Relaxed structures: P21/m ZrTe3(001) on R-3m RbPrSe2(10-14)

7 cells of ZrTe3(001) on 4 of RbPrSe2(10-14), with [1-30] along [4-40-1]; the film is strained by +4.8% and −4.5% in the plane and +0.5% along its normal. The learned potential PET-MAD placed the film on the substrate, for up to three pairs of terminations. DFT then relaxed up to 6 Å on each side of the interface, with the rest of the substrate held and the rest of the film rigid, and the same atoms of each slab alone.

The interface (24 Pr, 24 Rb, 48 Se, 84 Te and 28 Zr atoms), relaxed in r2SCAN+rVV10:
208
Lattice="8.7556 9.3979 0 -8.7556 9.3979 0 0 0 50.4" pbc="T T F"
Se 0.003 1.775 6.892
Se -4.375 11.173 6.892
Se 0.003 11.173 6.892
Se 4.381 11.173 6.892
Rb -6.561 8.479 6.957
Rb -2.183 8.479 6.957
Rb 2.195 8.479 6.957
Rb 6.572 8.479 6.957
Pr -2.19 3.685 7.274
Pr 2.188 3.685 7.274
Se -4.378 5.785 7.284
Se 0 5.785 7.284
Se 4.378 5.785 7.284
Pr -2.19 13.083 7.274
Pr 2.188 13.083 7.274
Se 0 15.183 7.284
Se -2.189 3.831 10.185
Se 2.189 3.831 10.185
Se -2.189 13.229 10.185
Se 2.189 13.229 10.185
Rb 0.001 1.173 10.287
Pr -4.379 5.929 10.277
Pr -0.002 5.929 10.277
Pr 4.376 5.929 10.277
Rb -4.377 10.571 10.287
Rb 0.001 10.571 10.287
Rb 4.379 10.571 10.287
Pr -0.002 15.327 10.277
Se -6.571 7.962 10.473
Se -2.193 7.962 10.473
Se 2.185 7.962 10.473
Se 6.563 7.962 10.473
Se -4.378 5.931 13.331
Se 0 5.931 13.331
Se 4.378 5.931 13.331
Se 0 15.329 13.331
Rb -2.189 3.28 13.524
Rb 2.189 3.28 13.524
Pr -6.567 7.979 13.524
Pr -2.189 7.979 13.524
Pr 2.189 7.979 13.524
Pr 6.567 7.979 13.524
Rb -2.189 12.678 13.524
Rb 2.189 12.678 13.524
Se 0 0.629 13.716
Se -4.378 10.027 13.716
Se 0 10.027 13.716
Se 4.378 10.027 13.716
Se -6.567 7.97 16.527
Se -2.189 7.97 16.527
Se 2.189 7.97 16.527
Se 6.567 7.97 16.527
Pr 0 0.62 16.72
Rb -4.378 5.319 16.72
Rb 0 5.319 16.72
Rb 4.378 5.319 16.72
Pr -4.378 10.018 16.72
Pr 0 10.018 16.72
Pr 4.378 10.018 16.72
Rb 0 14.717 16.72
Se -2.189 2.668 16.912
Se 2.189 2.668 16.912
Se -2.189 12.066 16.912
Se 2.189 12.066 16.912
Se -0.001 0.62 19.745
Se -4.368 10.015 19.749
Se 0.01 10.014 19.744
Se 4.386 10.017 19.754
Pr -2.184 2.643 19.931
Pr 2.194 2.637 19.93
Rb -6.565 7.401 19.925
Rb -2.178 7.391 19.882
Rb 2.199 7.396 19.935
Rb 6.576 7.391 19.913
Pr -2.175 12.033 19.933
Pr 2.194 12.043 19.938
Se -4.375 4.722 20.027
Se 4.389 4.715 20.035
Se 0.011 4.721 20.084
Se 0.007 14.119 20.099
Se 2.215 2.739 22.895
Se -2.187 2.771 22.933
Pr 4.392 4.795 22.926
Pr -4.373 4.851 22.92
Se -2.163 12.138 22.93
Se 2.229 12.155 22.914
Pr -0.005 4.809 22.991
Pr 0.005 14.207 23.019
Se -2.196 6.777 23.167
Se -2.209 16.154 23.236
Rb -0.016 0.095 23.263
Se 2.195 6.738 23.306
Rb 0.037 9.48 23.258
Se 2.173 16.181 23.285
Rb -4.362 9.489 23.366
Rb 4.398 9.489 23.385
Te 0.83 3.354 26.521
Te -4.377 4.748 26.479
Te -6.894 10.124 26.529
Te 2.095 10.073 26.526
Te 0.608 12.79 26.497
Te -4.16 14.1 26.471
Te -0.621 6.105 26.556
Te -5.398 7.396 26.631
Te -1.655 8.718 26.562
Te 6.863 8.764 26.559
Te 5.83 11.435 26.604
Te -3.151 11.456 26.598
Te -0.392 15.48 26.556
Te 3.129 7.41 26.654
Zr -0.539 1.373 28.234
Zr -3.003 6.727 28.243
Zr -5.54 12.116 28.22
Zr -1.765 13.462 28.215
Zr 1.982 14.779 28.225
Zr 0.749 8.085 28.252
Zr 4.483 9.433 28.262
Te -1.774 4.056 29.409
Te 1.986 5.392 29.409
Te 5.737 6.734 29.409
Te -4.282 9.427 29.406
Te -0.521 10.777 29.405
Te 3.223 12.113 29.408
Te 0.723 17.479 29.407
Te 1.362 2.032 30.434
Te -4.888 6.052 30.438
Te -1.144 7.41 30.449
Te -3.65 12.785 30.424
Te 0.111 14.118 30.432
Te 2.601 8.759 30.464
Te 6.371 10.087 30.457
Zr 0.109 4.724 31.605
Zr 3.861 6.067 31.605
Zr -6.146 8.752 31.605
Zr -2.393 10.094 31.605
Zr 1.359 11.437 31.605
Zr 5.112 12.78 31.605
Zr -1.142 16.807 31.605
Te -1.219 2.746 33.285
Te 2.533 4.089 33.285
Te -2.308 5.319 33.341
Te 1.444 6.662 33.341
Te 5.197 8.004 33.341
Te -3.721 8.116 33.285
Te -8.562 9.347 33.341
Te 0.032 9.459 33.285
Te -4.81 10.689 33.341
Te 3.784 10.802 33.285
Te -1.057 12.032 33.341
Te 2.695 13.374 33.341
Te -2.47 14.829 33.285
Te 1.282 16.172 33.285
Te 1.306 2.025 36.687
Te -4.948 6.053 36.687
Te -1.195 7.395 36.687
Te 2.557 8.738 36.687
Te 6.309 10.081 36.687
Te -3.697 12.766 36.687
Te 0.055 14.108 36.687
Te 0.236 4.585 36.757
Te 3.988 5.927 36.757
Te -6.019 8.613 36.757
Te -2.266 9.955 36.757
Te 1.486 11.298 36.757
Te 5.239 12.64 36.757
Te -1.015 16.668 36.757
Zr -1.102 2.61 38.438
Zr 2.65 3.952 38.438
Zr -3.604 7.98 38.438
Zr 0.149 9.323 38.438
Zr 3.901 10.665 38.438
Zr -2.353 14.693 38.438
Zr 1.4 16.035 38.438
Te -2.351 5.303 39.581
Te 1.402 6.645 39.581
Te 5.154 7.988 39.581
Te -8.605 9.33 39.581
Te -4.852 10.673 39.581
Te -1.1 12.015 39.581
Te 2.653 13.358 39.581
Te 0.777 3.281 40.63
Te -5.477 7.309 40.63
Te -1.725 8.652 40.63
Te 2.027 9.994 40.63
Te 5.78 11.337 40.63
Te -4.227 14.022 40.63
Te -0.474 15.364 40.63
Zr -4.227 4.629 41.78
Zr -0.475 5.972 41.78
Zr 3.278 7.314 41.78
Zr 7.03 8.657 41.78
Zr -6.729 10 41.78
Zr -2.976 11.342 41.78
Zr 0.776 12.685 41.78
Te -0.34 1.222 43.48
Te -1.847 3.991 43.468
Te 1.905 5.334 43.468
Te -2.842 6.592 43.48
Te 5.658 6.677 43.468
Te 0.91 7.935 43.48
Te 4.663 9.277 43.48
Te -4.349 9.362 43.468
Te -0.596 10.704 43.468
Te -5.343 11.962 43.48
Te 3.156 12.047 43.468
Te -1.591 13.305 43.48
Te 2.161 14.647 43.48
Te 0.655 17.417 43.468

The strained slab of P21/m ZrTe3(001) alone (84 Te and 28 Zr atoms), relaxed in r2SCAN+rVV10:
112
Lattice="8.7556 9.3979 0 -8.7556 9.3979 0 0 0 30.24" pbc="T T F"
Te -4.395 4.758 6.649
Te -0.642 6.1 6.65
Te 3.111 7.442 6.649
Te -6.896 10.127 6.65
Te -3.144 11.47 6.649
Te 0.609 12.813 6.649
Te 0.874 3.369 6.659
Te -5.381 7.396 6.658
Te -1.627 8.739 6.659
Te 6.863 8.784 6.65
Te 2.124 10.082 6.659
Te 5.876 11.425 6.66
Te -4.13 14.109 6.659
Te -0.377 15.452 6.659
Zr -0.508 1.374 8.339
Zr -3.01 6.744 8.339
Zr 0.743 8.087 8.34
Zr 4.495 9.429 8.339
Zr -5.511 12.114 8.34
Zr -1.759 13.457 8.339
Zr 1.994 14.8 8.339
Te -1.76 4.064 9.513
Te 1.992 5.406 9.513
Te 5.744 6.749 9.513
Te -4.262 9.434 9.513
Te -0.51 10.777 9.513
Te 3.243 12.119 9.513
Te 0.741 17.489 9.513
Te 1.369 2.043 10.548
Te -4.885 6.071 10.548
Te -1.133 7.413 10.547
Te 2.62 8.756 10.548
Te 6.372 10.098 10.547
Te -3.634 12.784 10.548
Te 0.118 14.126 10.548
Zr 0.121 4.733 11.709
Zr 3.873 6.076 11.709
Zr -6.133 8.761 11.709
Zr -2.381 10.103 11.709
Zr 1.372 11.446 11.709
Zr 5.124 12.789 11.709
Zr -1.13 16.816 11.709
Te -1.207 2.755 13.389
Te 2.546 4.098 13.389
Te -2.296 5.328 13.445
Te 1.457 6.67 13.445
Te 5.209 8.013 13.445
Te -3.708 8.125 13.389
Te -8.55 9.356 13.445
Te 0.044 9.468 13.389
Te -4.797 10.698 13.445
Te 3.796 10.81 13.389
Te -1.045 12.041 13.445
Te 2.708 13.383 13.445
Te -2.458 14.838 13.389
Te 1.295 16.181 13.389
Te 1.319 2.034 16.791
Te -4.935 6.062 16.791
Te -1.183 7.404 16.791
Te 2.569 8.747 16.791
Te 6.322 10.089 16.791
Te -3.685 12.775 16.791
Te 0.068 14.117 16.791
Te 0.248 4.594 16.86
Te 4 5.936 16.86
Te -6.006 8.621 16.86
Te -2.254 9.964 16.86
Te 1.499 11.307 16.86
Te 5.251 12.649 16.86
Te -1.003 16.677 16.86
Zr -1.09 2.619 18.542
Zr 2.663 3.961 18.542
Zr -3.591 7.989 18.542
Zr 0.161 9.332 18.542
Zr 3.914 10.674 18.542
Zr -2.34 14.702 18.542
Zr 1.412 16.044 18.542
Te -2.338 5.312 19.685
Te 1.414 6.654 19.685
Te 5.167 7.997 19.685
Te -8.592 9.339 19.685
Te -4.84 10.682 19.685
Te -1.087 12.024 19.685
Te 2.665 13.367 19.685
Te 0.789 3.29 20.734
Te -5.465 7.318 20.734
Te -1.713 8.661 20.734
Te 2.04 10.003 20.734
Te 5.792 11.346 20.734
Te -4.214 14.031 20.734
Te -0.462 15.373 20.734
Zr -4.215 4.638 21.884
Zr -0.462 5.981 21.884
Zr 3.29 7.324 21.884
Zr 7.043 8.666 21.884
Zr -6.716 10.009 21.884
Zr -2.964 11.351 21.884
Zr 0.789 12.694 21.884
Te -0.328 1.231 23.583
Te -1.835 4 23.571
Te 1.918 5.343 23.571
Te -2.83 6.601 23.583
Te 5.67 6.686 23.571
Te 0.923 7.944 23.583
Te 4.675 9.286 23.583
Te -4.336 9.371 23.571
Te -0.584 10.713 23.571
Te -5.331 11.971 23.583
Te 3.169 12.056 23.571
Te -1.579 13.314 23.583
Te 2.174 14.656 23.583
Te 0.667 17.426 23.571
